Relaxed structures from a DFT study of the reaction O-WF5* + AlHMe2 → O-WHF4* + AlMe2F (ligand swap with a co-reactant; following O-H* + WF6 → O-WF5* + HF; the grafted W is bonded to one O of the surface) on α-cristobalite SiO2(101) with 4.9 single silanols per nm²

They can include metastable forms and reference structures, such as a clean host or a free molecule. Learned potentials proposed many of the starting structures, and made any amorphous part.

A slab (F4H16O64Si32W), relaxed in r2SCAN+rVV10 with the first 40 atoms held:
117
Lattice="12.8567 0 0 -2.0524 12.6918 0 0 0 25" pbc="T T F"
H 7.08 2.814 6
H 3.353 5.987 6
H -0.375 9.16 6
H 8.755 12.333 6
H 1.73 0.184 6.474
H 10.859 3.357 6.474
H 7.132 6.53 6.474
H 3.405 9.703 6.474
O 5.86 1.102 7.332
O 2.133 4.275 7.332
O 11.262 7.448 7.332
O 7.535 10.621 7.332
Si 6.589 2.542 7.355
Si 2.862 5.715 7.355
Si -0.866 8.888 7.355
Si 8.264 12.061 7.355
Si 2.254 0.294 7.843
O 9.266 0.518 7.774
Si 11.383 3.467 7.843
O 5.539 3.691 7.774
Si 7.656 6.64 7.843
O 1.812 6.864 7.774
Si 3.929 9.813 7.843
O 10.942 10.037 7.774
O 0 2.816 7.898
O 9.129 5.989 7.898
O 5.402 9.162 7.898
O 1.675 12.335 7.898
Si 5.232 0.017 8.345
O 2.383 1.84 8.29
Si 1.505 3.19 8.345
O 11.512 5.013 8.29
Si 10.634 6.363 8.345
O 7.785 8.186 8.29
Si 6.907 9.536 8.345
O 4.058 11.358 8.29
O 7.806 2.577 8.414
O 4.078 5.75 8.414
O 0.351 8.923 8.414
O 9.48 12.096 8.414
Si 9.109 1.722 8.845
Si 10.779 11.238 8.849
O 10.409 2.677 8.864
Si 5.375 4.889 8.853
O 6.677 5.847 8.864
Si 1.648 8.065 8.854
O 2.953 9.02 8.865
O -0.772 12.191 8.864
O 5.268 0.646 9.83
O 1.553 3.847 9.815
O 10.648 7.008 9.824
O 6.896 10.154 9.842
O 8.948 1.135 10.343
O 5.179 4.28 10.335
O 10.567 10.666 10.341
O 1.44 7.505 10.354
O 0.169 2.134 11.213
Si 4.627 0.387 11.281
Si 0.91 3.572 11.264
O 9.21 5.366 11.267
Si 10.011 6.772 11.287
O 5.509 8.5 11.348
Si 6.314 9.898 11.325
O 1.842 11.64 11.28
O 3.589 1.564 11.636
O -0.136 4.745 11.619
O 9.016 7.986 11.651
O 5.298 11.109 11.723
Si 9.497 1.386 11.846
Si 5.703 4.466 11.857
Si 1.955 7.648 11.882
Si -1.734 10.85 11.85
O 7.176 3.835 12.041
O 3.428 7.013 12.039
O -0.266 10.192 11.98
O 10.952 0.743 12.083
O 9.606 2.949 12.201
O 5.826 6.031 12.221
O -1.574 12.412 12.238
O 2.088 9.201 12.335
O 5.822 0.449 12.383
Si 12.503 1.098 12.35
O 2.079 3.599 12.381
Si 8.696 4.28 12.359
O 11.2 6.761 12.381
Si 4.962 7.38 12.395
O 7.502 9.952 12.41
Si 1.251 10.583 12.36
Si 5.124 12.35 12.721
O 8.445 0.625 12.821
Si 3.378 2.716 12.761
O 4.674 3.678 12.831
Si -0.362 5.876 12.761
O 0.926 6.854 12.841
Si 8.832 9.111 12.811
O 10.108 10.101 12.85
O -0.151 1.784 13.813
O 1.399 11.34 13.793
O 8.783 4.88 13.857
O 5.199 7.87 13.915
H 0.746 1.75 14.174
O 3.014 2.018 14.186
H 9.653 5.091 14.216
O -0.706 5.171 14.182
H -0.401 4.269 14.323
O 8.689 8.473 14.285
O 4.89 11.774 14.264
H 3.401 1.156 14.375
H 4.554 8.431 14.366
H 7.89 7.974 14.479
H 1.531 10.824 14.593
F 3.625 9.671 15.288
H 5.775 9.911 15.68
W 4.642 11.153 15.951
F 2.89 11.759 16.26
F 5.884 12.357 16.552
F 4.668 10.487 17.675
